Relaxed structures from a DFT study of the gas-phase reaction SiCl(CH3)3 + HOSiH2OSiH2OH → Si(CH3)3(OSiH2OSiH2OH) + HCl; second reactant: a molecular model of a pair of neighbouring silanols, surface modeled: silica

They can include metastable forms and fragments. Learned potentials proposed many of the starting structures.

The reactants' complex (3 C, 1 Cl, 15 H, 3 O and 3 Si atoms, singlet), relaxed in ωB97X-D3(BJ):
25
pbc="F F F"
C 2.777 -0.224 1.987
H 3.231 -0.992 1.342
H 3.472 0.629 2.045
H 2.663 -0.645 2.998
Si 1.142 0.334 1.305
C 0.276 1.533 2.426
H 0.134 1.109 3.432
H 0.877 2.452 2.522
H -0.708 1.81 2.016
C 1.271 0.953 -0.436
H 0.278 1.197 -0.839
H 1.887 1.868 -0.451
H 1.735 0.208 -1.099
Cl -0.067 -1.406 1.276
O -2.37 0.689 0.148
H -1.977 -0.01 0.686
Si -2.886 0.255 -1.35
H -3.9 -0.829 -1.261
H -3.44 1.485 -1.951
O -1.654 -0.283 -2.282
Si -0.974 -1.691 -2.772
H -1.965 -2.773 -2.53
H -0.617 -1.579 -4.201
O 0.431 -2 -1.986
H 0.385 -2.091 -1.026
